Relaxed structures from a DFT study of an adlayer of CHC on Si-terminated HfSi(210) (axes b < c < a)

They can include metastable forms and reference structures, such as a clean host or a free molecule. Learned potentials proposed many of the starting structures, and made any amorphous part.

A slab (C2HHf24Si24), relaxed in rev-vdW-DF2 with the first 20 atoms held:
51
Lattice="11.48 0 0 -4.7718 9.3161 0 0 0 22.5" pbc="T T F"
Si 0.788 1.233 6
Si 4.815 4.577 6
Si -1.598 5.891 6
Si 2.429 9.235 6
Hf 9.566 1.217 6.156
Hf 3.223 2.393 6.156
Hf 7.18 5.875 6.156
Hf 0.837 7.051 6.156
Hf 6.514 2.595 6.669
Hf 0.172 3.771 6.669
Hf 4.129 7.253 6.669
Hf -2.214 8.428 6.669
Si 4.923 0.411 6.825
Si 8.95 3.754 6.825
Si 2.537 5.069 6.825
Si 6.564 8.412 6.825
Si 2.329 3.303 8.543
Si 7.395 4.618 8.543
Si -0.057 7.961 8.543
Si 5.009 9.276 8.543
Hf 2.301 9.275 8.74
Hf 0.732 1.105 8.754
Hf 4.684 4.615 8.769
Hf -1.643 5.767 8.762
Hf 4.018 1.335 9.247
Hf 9.179 2.498 9.229
Hf 1.645 5.998 9.248
Hf 6.795 7.144 9.234
Si 6.44 2.524 9.343
Si 0.08 3.759 9.344
Si 4.063 7.182 9.362
Si -2.308 8.424 9.391
Hf 2.254 3.36 11.187
Hf 7.433 4.476 11.175
Hf -0.116 8.021 11.187
Hf 5.003 9.145 11.241
Si -0.144 2.104 11.255
Si -2.402 6.702 11.339
Si 2.54 8.002 11.288
Si 4.966 3.358 11.39
Hf 6.746 1.267 11.617
Hf -0.74 4.713 11.647
Hf 4.388 5.984 11.679
Hf 1.5 0.04 11.767
Si 6.811 6.943 11.957
Si 3.987 1.218 12.058
Si 9.07 2.524 12.055
Si 1.63 5.881 12.082
C 6.578 8.627 12.934
C 5.446 7.781 13.086
H 5.008 7.5 14.06

A slab (C2HHf24Si24), relaxed in rev-vdW-DF2 with the first 20 atoms held:
51
Lattice="11.48 0 0 -4.7718 9.3161 0 0 0 22.5" pbc="T T F"
Si 0.788 1.233 6
Si 4.815 4.577 6
Si -1.598 5.891 6
Si 2.429 9.235 6
Hf 9.566 1.217 6.156
Hf 3.223 2.393 6.156
Hf 7.18 5.875 6.156
Hf 0.837 7.051 6.156
Hf 6.514 2.595 6.669
Hf 0.172 3.771 6.669
Hf 4.129 7.253 6.669
Hf -2.214 8.428 6.669
Si 4.923 0.411 6.825
Si 8.95 3.754 6.825
Si 2.537 5.069 6.825
Si 6.564 8.412 6.825
Si 2.329 3.303 8.543
Si 7.395 4.618 8.543
Si -0.057 7.961 8.543
Si 5.009 9.276 8.543
Hf 0.731 1.115 8.745
Hf 2.308 9.25 8.743
Hf 4.691 4.614 8.813
Hf -1.654 5.769 8.761
Hf 4.012 1.318 9.21
Hf 9.188 2.477 9.24
Hf 1.642 6.003 9.243
Hf 6.782 7.145 9.239
Si 6.451 2.511 9.339
Si 0.072 3.764 9.341
Si -2.32 8.412 9.339
Si 4.069 7.18 9.388
Hf 2.196 3.323 11.173
Hf 7.341 4.551 11.241
Hf -0.142 8.011 11.182
Hf 4.98 9.219 11.186
Si -0.143 2.083 11.332
Si 4.814 3.3 11.281
Si -2.526 6.755 11.349
Si 2.564 7.989 11.369
Hf 1.574 0.1 11.603
Hf -0.786 4.755 11.628
Hf 6.732 1.331 11.694
Hf 4.405 5.871 11.699
Si 3.925 1.173 12.045
Si 6.677 7.291 11.999
Si 9.111 2.55 12.057
Si 1.617 5.862 12.065
C 6.233 3.094 12.739
C 5.632 4.329 12.894
H 5.322 4.765 13.874

A slab (C2HHf24Si24), relaxed in rev-vdW-DF2 with the first 20 atoms held:
51
Lattice="11.48 0 0 -4.7718 9.3161 0 0 0 22.5" pbc="T T F"
Si 0.788 1.233 6
Si 4.815 4.577 6
Si -1.598 5.891 6
Si 2.429 9.235 6
Hf 9.566 1.217 6.156
Hf 3.223 2.393 6.156
Hf 7.18 5.875 6.156
Hf 0.837 7.051 6.156
Hf 6.514 2.595 6.669
Hf 0.172 3.771 6.669
Hf 4.129 7.253 6.669
Hf -2.214 8.428 6.669
Si 4.923 0.411 6.825
Si 8.95 3.754 6.825
Si 2.537 5.069 6.825
Si 6.564 8.412 6.825
Si 2.329 3.303 8.543
Si 7.395 4.618 8.543
Si -0.057 7.961 8.543
Si 5.009 9.276 8.543
Hf 0.738 1.11 8.751
Hf 4.689 4.585 8.758
Hf -1.648 5.76 8.766
Hf 2.298 9.267 8.752
Hf 4.029 1.339 9.223
Hf 9.179 2.486 9.244
Hf 6.805 7.136 9.246
Hf 1.635 5.998 9.303
Si 4.094 7.159 9.31
Si -2.315 8.42 9.339
Si 6.467 2.502 9.406
Si 0.08 3.753 9.358
Hf 2.221 3.334 11.199
Hf 7.375 4.527 11.19
Si 2.648 7.946 11.162
Hf -0.159 7.987 11.216
Hf 5.007 9.172 11.177
Si -0.165 2.066 11.347
Si 4.963 3.293 11.365
Si -2.534 6.717 11.365
Hf 1.573 0.078 11.609
Hf -0.817 4.706 11.626
Hf 4.398 5.885 11.587
Hf 6.688 1.102 11.773
Si 3.905 1.231 12.005
Si 9.009 2.514 12.062
Si 6.665 7.182 12.066
Si 1.664 5.807 12.168
C 1.504 8.567 12.789
C 1.073 7.324 13.242
H 0.622 7.164 14.229

A slab (C2HHf24Si24), relaxed in rev-vdW-DF2 with the first 20 atoms held:
51
Lattice="11.48 0 0 -4.7718 9.3161 0 0 0 22.5" pbc="T T F"
Si 0.788 1.233 6
Si 4.815 4.577 6
Si -1.598 5.891 6
Si 2.429 9.235 6
Hf 9.566 1.217 6.156
Hf 3.223 2.393 6.156
Hf 7.18 5.875 6.156
Hf 0.837 7.051 6.156
Hf 6.514 2.595 6.669
Hf 0.172 3.771 6.669
Hf 4.129 7.253 6.669
Hf -2.214 8.428 6.669
Si 4.923 0.411 6.825
Si 8.95 3.754 6.825
Si 2.537 5.069 6.825
Si 6.564 8.412 6.825
Si 2.329 3.303 8.543
Si 7.395 4.618 8.543
Si -0.057 7.961 8.543
Si 5.009 9.276 8.543
Hf 4.691 4.607 8.743
Hf -1.62 5.75 8.728
Hf 0.735 1.111 8.79
Hf 2.3 9.268 8.756
Hf 4.032 1.348 9.248
Hf 9.188 2.482 9.249
Hf 1.651 5.997 9.236
Hf 6.772 7.153 9.202
Si 6.453 2.519 9.34
Si 4.065 7.18 9.349
Si 0.089 3.779 9.433
Si -2.313 8.436 9.373
Si -2.641 6.648 11.06
Hf 2.278 3.317 11.202
Hf 7.355 4.485 11.164
Hf -0.127 8.015 11.222
Hf 5.012 9.188 11.191
Si 4.972 3.331 11.326
Si -0.105 2.075 11.429
Si 2.593 7.979 11.352
Hf 6.773 1.256 11.62
Hf 4.378 5.892 11.61
Hf -0.836 4.917 11.791
Hf -3.098 9.304 11.763
Si 1.696 5.827 12.023
Si 6.644 7.171 12.04
Si 4.058 1.256 12.066
Si 9.081 2.56 12.08
C -1.43 6.83 12.715
C -1.681 8.112 13.168
H -1.322 8.431 14.158

A slab (C4H2Hf24Si24), relaxed in rev-vdW-DF2 with the first 20 atoms held:
54
Lattice="11.48 0 0 -4.7718 9.3161 0 0 0 22.5" pbc="T T F"
Si 0.788 1.233 6
Si 4.815 4.577 6
Si -1.598 5.891 6
Si 2.429 9.235 6
Hf 9.566 1.217 6.156
Hf 3.223 2.393 6.156
Hf 7.18 5.875 6.156
Hf 0.837 7.051 6.156
Hf 6.514 2.595 6.669
Hf 0.172 3.771 6.669
Hf 4.129 7.253 6.669
Hf -2.214 8.428 6.669
Si 4.923 0.411 6.825
Si 8.95 3.754 6.825
Si 2.537 5.069 6.825
Si 6.564 8.412 6.825
Si 2.329 3.303 8.543
Si 7.395 4.618 8.543
Si -0.057 7.961 8.543
Si 5.009 9.276 8.543
Hf 4.686 4.614 8.737
Hf -1.636 5.767 8.732
Hf 2.299 9.243 8.744
Hf 0.74 1.095 8.771
Hf 1.642 5.987 9.21
Hf 6.798 7.146 9.248
Hf 9.176 2.468 9.254
Si 0.062 3.749 9.334
Hf 4.018 1.356 9.356
Si 6.476 2.492 9.357
Si 4.078 7.163 9.366
Si -2.301 8.415 9.363
Hf 2.197 3.389 11.212
Si 5.047 3.405 11.162
Hf 7.421 4.509 11.182
Si 2.605 7.928 11.242
Hf -0.168 7.965 11.219
Hf 5.013 9.172 11.195
Si -2.548 6.67 11.264
Si -0.12 2.025 11.402
Hf -0.784 4.702 11.62
Hf 1.691 0.007 11.687
Hf 4.335 5.862 11.724
Hf 6.625 1.147 11.754
Si 1.539 5.896 12
Si 9.044 2.479 12.062
Si 6.682 7.176 12.072
Si 3.883 1.488 12.253
C 3.87 4.121 12.822
C 5.105 0.168 12.894
C -1.059 9.072 13.056
C 3.418 2.932 13.345
H -1.456 8.747 14.033
H 2.912 2.833 14.314

A slab (C4H2Hf24Si24), relaxed in rev-vdW-DF2 with the first 20 atoms held:
54
Lattice="11.48 0 0 -4.7718 9.3161 0 0 0 22.5" pbc="T T F"
Si 0.788 1.233 6
Si 4.815 4.577 6
Si -1.598 5.891 6
Si 2.429 9.235 6
Hf 9.566 1.217 6.156
Hf 3.223 2.393 6.156
Hf 7.18 5.875 6.156
Hf 0.837 7.051 6.156
Hf 6.514 2.595 6.669
Hf 0.172 3.771 6.669
Hf 4.129 7.253 6.669
Hf -2.214 8.428 6.669
Si 4.923 0.411 6.825
Si 8.95 3.754 6.825
Si 2.537 5.069 6.825
Si 6.564 8.412 6.825
Si 2.329 3.303 8.543
Si 7.395 4.618 8.543
Si -0.057 7.961 8.543
Si 5.009 9.276 8.543
Hf 4.689 4.624 8.742
Hf -1.647 5.766 8.732
Hf 0.747 1.105 8.767
Hf 2.295 9.276 8.76
Hf 4.027 1.336 9.241
Hf 9.165 2.48 9.23
Hf 1.638 5.982 9.231
Hf 6.788 7.158 9.231
Si 4.048 7.182 9.336
Si -2.314 8.417 9.349
Si 6.45 2.525 9.402
Si 0.066 3.758 9.384
Hf 2.264 3.43 11.177
Si -2.538 6.727 11.196
Hf -0.158 8.052 11.241
Hf 5.062 9.133 11.18
Si 4.98 3.459 11.268
Hf 7.424 4.493 11.251
Si 2.598 7.988 11.274
Si 0.011 2.029 11.367
Hf 4.361 5.97 11.633
Hf 1.722 0.031 11.696
Hf 6.681 1.264 11.806
Hf -0.867 4.693 11.761
Si 9.19 2.284 11.946
Si 3.887 1.484 11.97
Si 1.604 5.898 12.054
Si 6.712 7.184 12.074
C 5.142 0.32 12.942
C 9.004 3.967 12.949
C 7.866 3.143 13.122
C -0.977 9.202 13.101
H 7.444 2.859 14.098
H -1.447 9.01 14.082

A slab (C4H2Hf24Si24), relaxed in rev-vdW-DF2 with the first 20 atoms held:
54
Lattice="11.48 0 0 -4.7718 9.3161 0 0 0 22.5" pbc="T T F"
Si 0.788 1.233 6
Si 4.815 4.577 6
Si -1.598 5.891 6
Si 2.429 9.235 6
Hf 9.566 1.217 6.156
Hf 3.223 2.393 6.156
Hf 7.18 5.875 6.156
Hf 0.837 7.051 6.156
Hf 6.514 2.595 6.669
Hf 0.172 3.771 6.669
Hf 4.129 7.253 6.669
Hf -2.214 8.428 6.669
Si 4.923 0.411 6.825
Si 8.95 3.754 6.825
Si 2.537 5.069 6.825
Si 6.564 8.412 6.825
Si 2.329 3.303 8.543
Si 7.395 4.618 8.543
Si -0.057 7.961 8.543
Si 5.009 9.276 8.543
Hf 4.689 4.622 8.749
Hf -1.64 5.754 8.746
Hf 0.742 1.097 8.759
Hf 2.298 9.279 8.754
Hf 9.17 2.494 9.215
Hf 6.807 7.157 9.211
Hf 4.018 1.339 9.257
Si 6.431 2.517 9.35
Hf 1.635 5.988 9.254
Si 0.079 3.757 9.382
Si 4.056 7.183 9.373
Si -2.3 8.421 9.355
Hf 2.272 3.373 11.194
Hf 7.462 4.407 11.215
Si -2.409 6.724 11.219
Hf -0.114 8.029 11.199
Hf 5.087 9.085 11.233
Si -0.019 2.068 11.263
Si 4.933 3.35 11.308
Si 2.545 8.026 11.302
Hf 6.761 1.322 11.666
Hf -3.23 9.304 11.689
Hf -0.849 4.659 11.768
Hf 4.383 6.006 11.752
Si 9.202 2.261 11.935
Si 6.85 6.923 11.922
Si 3.976 1.214 12.076
Si 1.599 5.898 12.078
C 8.999 3.93 12.955
C 5.325 7.526 12.954
C 7.874 3.084 13.109
C 6.398 8.46 13.066
H 6.815 8.785 14.038
H 7.436 2.796 14.08

A slab (C4H2Hf24Si24), relaxed in rev-vdW-DF2 with the first 20 atoms held:
54
Lattice="11.48 0 0 -4.7718 9.3161 0 0 0 22.5" pbc="T T F"
Si 0.788 1.233 6
Si 4.815 4.577 6
Si -1.598 5.891 6
Si 2.429 9.235 6
Hf 9.566 1.217 6.156
Hf 3.223 2.393 6.156
Hf 7.18 5.875 6.156
Hf 0.837 7.051 6.156
Hf 6.514 2.595 6.669
Hf 0.172 3.771 6.669
Hf 4.129 7.253 6.669
Hf -2.214 8.428 6.669
Si 4.923 0.411 6.825
Si 8.95 3.754 6.825
Si 2.537 5.069 6.825
Si 6.564 8.412 6.825
Si 2.329 3.303 8.543
Si 7.395 4.618 8.543
Si -0.057 7.961 8.543
Si 5.009 9.276 8.543
Hf 0.74 1.105 8.754
Hf 4.686 4.62 8.751
Hf -1.646 5.763 8.753
Hf 2.301 9.278 8.751
Hf 9.181 2.499 9.22
Hf 6.795 7.157 9.22
Hf 4.02 1.337 9.255
Si 6.441 2.519 9.349
Hf 1.634 5.995 9.255
Si 4.055 7.177 9.349
Si 0.083 3.767 9.385
Si -2.303 8.425 9.385
Hf 2.288 3.385 11.197
Hf 7.473 4.428 11.214
Hf -0.098 8.043 11.197
Hf 5.087 9.086 11.213
Si -0.013 2.078 11.255
Si 4.952 3.373 11.311
Si -2.399 6.737 11.254
Si 2.566 8.031 11.31
Hf 6.788 1.341 11.674
Hf 4.402 5.999 11.674
Hf 1.553 0.01 11.779
Hf -0.834 4.668 11.779
Si 9.221 2.267 11.947
Si 6.835 6.925 11.95
Si 4.015 1.246 12.079
Si 1.629 5.904 12.079
C 9.005 3.946 12.95
C 6.619 8.605 12.951
C 7.883 3.093 13.104
C 5.495 7.753 13.104
H 7.436 2.823 14.076
H 5.047 7.485 14.075

A slab (C6H3Hf24Si24), relaxed in rev-vdW-DF2 with the first 20 atoms held:
57
Lattice="11.48 0 0 -4.7718 9.3161 0 0 0 22.5" pbc="T T F"
Si 0.788 1.233 6
Si 4.815 4.577 6
Si -1.598 5.891 6
Si 2.429 9.235 6
Hf 9.566 1.217 6.156
Hf 3.223 2.393 6.156
Hf 7.18 5.875 6.156
Hf 0.837 7.051 6.156
Hf 6.514 2.595 6.669
Hf 0.172 3.771 6.669
Hf 4.129 7.253 6.669
Hf -2.214 8.428 6.669
Si 4.923 0.411 6.825
Si 8.95 3.754 6.825
Si 2.537 5.069 6.825
Si 6.564 8.412 6.825
Si 2.329 3.303 8.543
Si 7.395 4.618 8.543
Si -0.057 7.961 8.543
Si 5.009 9.276 8.543
Hf -1.638 5.764 8.727
Hf 2.299 9.284 8.722
Hf 0.721 1.121 8.758
Hf 4.681 4.625 8.766
Hf 4.013 1.348 9.22
Hf 9.155 2.483 9.213
Hf 1.653 5.993 9.229
Si 6.434 2.526 9.385
Si 0.06 3.768 9.354
Hf 6.803 7.125 9.374
Si 4.066 7.19 9.355
Si -2.322 8.464 9.363
Si -2.418 6.731 11.113
Hf 2.236 3.452 11.175
Hf 7.43 4.477 11.215
Si 2.519 8.001 11.178
Hf -0.161 8.092 11.234
Hf 4.972 9.188 11.239
Si -0.142 2.135 11.256
Si 4.97 3.515 11.396
Hf -0.824 4.745 11.717
Hf 4.345 6.096 11.715
Hf 1.531 0.021 11.805
Hf 6.613 1.231 11.76
Si 3.826 1.487 11.931
Si 9.053 2.448 11.991
Si 1.598 5.927 12.066
Si 6.841 6.94 12.278
C -2.487 5.423 12.818
C 5.071 0.35 12.942
C 6.517 8.713 12.904
C 5.351 7.832 13.076
C -1.042 9.233 13.104
C 7.773 5.748 13.363
H 4.859 7.729 14.059
H -1.517 9.064 14.085
H 7.417 5.388 14.337

A slab (C6H3Hf24Si24), relaxed in rev-vdW-DF2 with the first 20 atoms held:
57
Lattice="11.48 0 0 -4.7718 9.3161 0 0 0 22.5" pbc="T T F"
Si 0.788 1.233 6
Si 4.815 4.577 6
Si -1.598 5.891 6
Si 2.429 9.235 6
Hf 9.566 1.217 6.156
Hf 3.223 2.393 6.156
Hf 7.18 5.875 6.156
Hf 0.837 7.051 6.156
Hf 6.514 2.595 6.669
Hf 0.172 3.771 6.669
Hf 4.129 7.253 6.669
Hf -2.214 8.428 6.669
Si 4.923 0.411 6.825
Si 8.95 3.754 6.825
Si 2.537 5.069 6.825
Si 6.564 8.412 6.825
Si 2.329 3.303 8.543
Si 7.395 4.618 8.543
Si -0.057 7.961 8.543
Si 5.009 9.276 8.543
Hf 4.686 4.627 8.73
Hf -1.658 5.786 8.739
Hf 0.743 1.099 8.76
Hf 2.293 9.248 8.75
Hf 1.642 6.004 9.207
Hf 6.795 7.144 9.23
Hf 4.015 1.361 9.342
Hf 9.184 2.46 9.327
Si 0.06 3.783 9.296
Si 6.477 2.498 9.356
Si 4.071 7.164 9.357
Si -2.313 8.441 9.407
Si 5.023 3.411 11.141
Si -0.1 2.114 11.173
Hf 2.199 3.426 11.186
Hf 7.416 4.488 11.204
Hf -0.182 7.976 11.234
Hf 5.005 9.17 11.229
Si -2.562 6.689 11.285
Si 2.589 7.942 11.257
Hf -0.786 4.729 11.58
Hf 6.564 1.154 11.747
Hf 4.316 5.863 11.71
Hf 1.529 0.051 11.821
Si 1.525 5.918 12.002
Si 6.672 7.074 12.021
Si 3.838 1.482 12.236
Si 9.025 2.511 12.183
C -0.231 0.811 12.805
C 3.861 4.117 12.808
C 5.065 0.185 12.913
C -1.087 9.077 13.08
C 10.006 1.214 13.272
C 3.378 2.936 13.321
H -1.499 8.784 14.06
H 9.63 0.973 14.275
H 2.85 2.842 14.279

A slab (C6H3Hf24Si24), relaxed in rev-vdW-DF2 with the first 20 atoms held:
57
Lattice="11.48 0 0 -4.7718 9.3161 0 0 0 22.5" pbc="T T F"
Si 0.788 1.233 6
Si 4.815 4.577 6
Si -1.598 5.891 6
Si 2.429 9.235 6
Hf 9.566 1.217 6.156
Hf 3.223 2.393 6.156
Hf 7.18 5.875 6.156
Hf 0.837 7.051 6.156
Hf 6.514 2.595 6.669
Hf 0.172 3.771 6.669
Hf 4.129 7.253 6.669
Hf -2.214 8.428 6.669
Si 4.923 0.411 6.825
Si 8.95 3.754 6.825
Si 2.537 5.069 6.825
Si 6.564 8.412 6.825
Si 2.329 3.303 8.543
Si 7.395 4.618 8.543
Si -0.057 7.961 8.543
Si 5.009 9.276 8.543
Hf 0.719 1.128 8.73
Hf -1.64 5.766 8.743
Hf 2.307 9.291 8.728
Hf 4.675 4.625 8.759
Hf 4.022 1.341 9.234
Hf 9.171 2.493 9.212
Hf 1.645 6.004 9.234
Si 6.429 2.526 9.327
Si 0.066 3.782 9.368
Hf 6.798 7.115 9.363
Si 4.074 7.195 9.407
Si -2.331 8.456 9.352
Si -0.177 2.104 11.194
Hf 7.414 4.457 11.21
Si -2.39 6.75 11.175
Hf -0.14 8.12 11.168
Hf 4.986 9.193 11.239
Hf 2.214 3.412 11.25
Si 4.941 3.355 11.31
Si 2.55 8.131 11.25
Hf 6.706 1.331 11.623
Hf 1.455 0.033 11.751
Hf -0.767 4.727 11.779
Hf 4.247 5.981 11.816
Si 1.478 6.146 11.947
Si 9.072 2.458 12.028
Si 3.934 1.26 12.055
Si 6.831 6.906 12.273
C -2.49 5.363 12.835
C 6.504 8.675 12.902
C 2.73 5.007 12.955
C 1.39 4.566 13.115
C 5.343 7.805 13.088
C 7.757 5.681 13.352
H 0.906 4.405 14.092
H 4.871 7.691 14.077
H 7.389 5.342 14.33

A slab (C6H3Hf24Si24), relaxed in rev-vdW-DF2 with the first 20 atoms held:
57
Lattice="11.48 0 0 -4.7718 9.3161 0 0 0 22.5" pbc="T T F"
Si 0.788 1.233 6
Si 4.815 4.577 6
Si -1.598 5.891 6
Si 2.429 9.235 6
Hf 9.566 1.217 6.156
Hf 3.223 2.393 6.156
Hf 7.18 5.875 6.156
Hf 0.837 7.051 6.156
Hf 6.514 2.595 6.669
Hf 0.172 3.771 6.669
Hf 4.129 7.253 6.669
Hf -2.214 8.428 6.669
Si 4.923 0.411 6.825
Si 8.95 3.754 6.825
Si 2.537 5.069 6.825
Si 6.564 8.412 6.825
Si 2.329 3.303 8.543
Si 7.395 4.618 8.543
Si -0.057 7.961 8.543
Si 5.009 9.276 8.543
Hf 4.686 4.624 8.724
Hf -1.64 5.759 8.73
Hf 0.753 1.088 8.764
Hf 2.301 9.252 8.756
Hf 9.194 2.472 9.21
Hf 1.629 5.984 9.218
Hf 6.789 7.146 9.226
Si 0.071 3.756 9.349
Hf 4.015 1.356 9.372
Si 6.485 2.487 9.383
Si 4.057 7.167 9.354
Si -2.308 8.404 9.355
Si 4.999 3.414 11.101
Hf 2.224 3.398 11.213
Hf 7.435 4.45 11.249
Si -2.55 6.673 11.198
Hf -0.169 7.955 11.234
Hf 5.07 9.099 11.183
Si 2.6 7.949 11.265
Si 0.012 1.974 11.366
Hf -0.883 4.627 11.676
Hf 4.326 5.869 11.704
Hf -3.058 9.273 11.703
Hf 6.652 1.266 11.907
Si 9.2 2.254 11.894
Si 1.503 5.894 11.986
Si 6.7 7.14 12.065
Si 3.866 1.473 12.277
C 3.923 4.111 12.793
C 5.093 0.158 12.911
C 7.7 2.88 12.939
C 8.797 3.789 13.05
C -1.071 9.057 13.07
C 3.467 2.939 13.349
H 9.205 4.116 14.027
H -1.459 8.686 14.036
H 2.968 2.872 14.325

A slab (C8H4Hf24Si24), relaxed in rev-vdW-DF2 with the first 20 atoms held:
60
Lattice="11.48 0 0 -4.7718 9.3161 0 0 0 22.5" pbc="T T F"
Si 0.788 1.233 6
Si 4.815 4.577 6
Si -1.598 5.891 6
Si 2.429 9.235 6
Hf 9.566 1.217 6.156
Hf 3.223 2.393 6.156
Hf 7.18 5.875 6.156
Hf 0.837 7.051 6.156
Hf 6.514 2.595 6.669
Hf 0.172 3.771 6.669
Hf 4.129 7.253 6.669
Hf -2.214 8.428 6.669
Si 4.923 0.411 6.825
Si 8.95 3.754 6.825
Si 2.537 5.069 6.825
Si 6.564 8.412 6.825
Si 2.329 3.303 8.543
Si 7.395 4.618 8.543
Si -0.057 7.961 8.543
Si 5.009 9.276 8.543
Hf 0.756 1.088 8.745
Hf 4.689 4.638 8.712
Hf -1.657 5.772 8.733
Hf 2.297 9.263 8.756
Hf 1.63 6.001 9.221
Hf 6.79 7.139 9.207
Hf 9.205 2.449 9.342
Si 0.063 3.78 9.33
Si 4.052 7.171 9.348
Hf 4.019 1.362 9.36
Si 6.488 2.501 9.379
Si -2.309 8.425 9.375
Si 4.974 3.429 11.082
Si 0.004 2.053 11.167
Hf 2.223 3.434 11.199
Hf 7.407 4.487 11.236
Si -2.564 6.712 11.194
Hf -0.171 7.973 11.233
Hf 5.06 9.09 11.218
Si 2.578 7.97 11.285
Hf -0.906 4.656 11.663
Hf 4.308 5.889 11.69
Hf 1.625 0 11.79
Hf 6.619 1.33 11.886
Si 1.484 5.911 11.989
Si 6.699 7.083 12.019
Si 9.255 2.228 12.242
Si 3.85 1.489 12.278
C -0.091 0.671 12.841
C 3.922 4.127 12.777
C 5.087 0.183 12.899
C 7.636 2.946 12.888
C 8.749 3.892 13.042
C -1.07 9.073 13.08
C 10.149 0.987 13.341
C 3.447 2.963 13.336
H 9.037 4.291 14.034
H -1.446 8.71 14.051
H 9.77 0.695 14.329
H 2.922 2.909 14.298

A slab (C8H4Hf24Si24), relaxed in rev-vdW-DF2 with the first 20 atoms held:
60
Lattice="11.48 0 0 -4.7718 9.3161 0 0 0 22.5" pbc="T T F"
Si 0.788 1.233 6
Si 4.815 4.577 6
Si -1.598 5.891 6
Si 2.429 9.235 6
Hf 9.566 1.217 6.156
Hf 3.223 2.393 6.156
Hf 7.18 5.875 6.156
Hf 0.837 7.051 6.156
Hf 6.514 2.595 6.669
Hf 0.172 3.771 6.669
Hf 4.129 7.253 6.669
Hf -2.214 8.428 6.669
Si 4.923 0.411 6.825
Si 8.95 3.754 6.825
Si 2.537 5.069 6.825
Si 6.564 8.412 6.825
Si 2.329 3.303 8.543
Si 7.395 4.618 8.543
Si -0.057 7.961 8.543
Si 5.009 9.276 8.543
Hf 0.727 1.125 8.735
Hf -1.632 5.762 8.73
Hf 2.301 9.3 8.72
Hf 4.678 4.636 8.759
Hf 4.021 1.34 9.212
Hf 9.156 2.485 9.22
Hf 1.65 5.997 9.222
Si 6.431 2.535 9.381
Si 0.056 3.772 9.357
Hf 6.798 7.114 9.374
Si 4.072 7.199 9.401
Si -2.334 8.459 9.356
Si -2.386 6.727 11.127
Si -0.152 2.11 11.202
Hf 2.213 3.523 11.224
Hf 7.45 4.484 11.207
Si 2.57 8.123 11.176
Hf -0.162 8.194 11.213
Si 4.991 3.488 11.31
Hf 5 9.207 11.252
Hf 1.538 0.012 11.804
Hf 6.604 1.282 11.776
Hf -0.753 4.729 11.775
Hf 4.24 6.046 11.844
Si 3.81 1.515 11.926
Si 1.464 6.184 11.94
Si 9.081 2.456 12.018
Si 6.84 6.917 12.292
C -2.461 5.411 12.825
C 6.541 8.695 12.909
C 5.061 0.395 12.963
C 2.716 5.061 12.973
C 1.375 4.622 13.124
C 5.363 7.834 13.095
C -1.051 9.281 13.123
C 7.795 5.722 13.366
H 0.882 4.458 14.097
H 4.886 7.736 14.083
H -1.529 9.11 14.101
H 7.441 5.356 14.34

A slab (C8H4Hf24Si24), relaxed in rev-vdW-DF2 with the first 20 atoms held:
60
Lattice="11.48 0 0 -4.7718 9.3161 0 0 0 22.5" pbc="T T F"
Si 0.788 1.233 6
Si 4.815 4.577 6
Si -1.598 5.891 6
Si 2.429 9.235 6
Hf 9.566 1.217 6.156
Hf 3.223 2.393 6.156
Hf 7.18 5.875 6.156
Hf 0.837 7.051 6.156
Hf 6.514 2.595 6.669
Hf 0.172 3.771 6.669
Hf 4.129 7.253 6.669
Hf -2.214 8.428 6.669
Si 4.923 0.411 6.825
Si 8.95 3.754 6.825
Si 2.537 5.069 6.825
Si 6.564 8.412 6.825
Si 2.329 3.303 8.543
Si 7.395 4.618 8.543
Si -0.057 7.961 8.543
Si 5.009 9.276 8.543
Hf 0.715 1.123 8.743
Hf 4.681 4.59 8.739
Hf -1.671 5.781 8.743
Hf 2.295 9.248 8.739
Hf 4.023 1.357 9.291
Si 6.488 2.481 9.337
Hf 9.189 2.471 9.292
Si 0.061 3.821 9.336
Hf 1.637 6.015 9.291
Si 4.102 7.139 9.337
Hf 6.803 7.129 9.292
Si -2.325 8.479 9.336
Si -0.166 2.147 11.144
Si 4.996 3.275 11.147
Si -2.552 6.805 11.144
Si 2.61 7.933 11.146
Hf 2.195 3.36 11.227
Hf 7.362 4.488 11.227
Hf -0.191 8.018 11.227
Hf 4.976 9.146 11.228
Hf 1.403 0.089 11.696
Hf 6.634 1.09 11.697
Hf -0.983 4.747 11.696
Hf 4.248 5.748 11.697
Si 3.831 1.192 12.129
Si 8.943 2.418 12.131
Si 1.445 5.85 12.129
Si 6.557 7.076 12.131
C -0.273 0.852 12.789
C 3.88 3.945 12.788
C -2.659 5.51 12.789
C 1.494 8.603 12.788
C 9.965 1.248 13.265
C 3.476 2.703 13.261
C 7.579 5.906 13.265
C 1.09 7.362 13.26
H 9.585 0.975 14.258
H 3.025 2.556 14.251
H 7.199 5.632 14.258
H 0.639 7.214 14.251
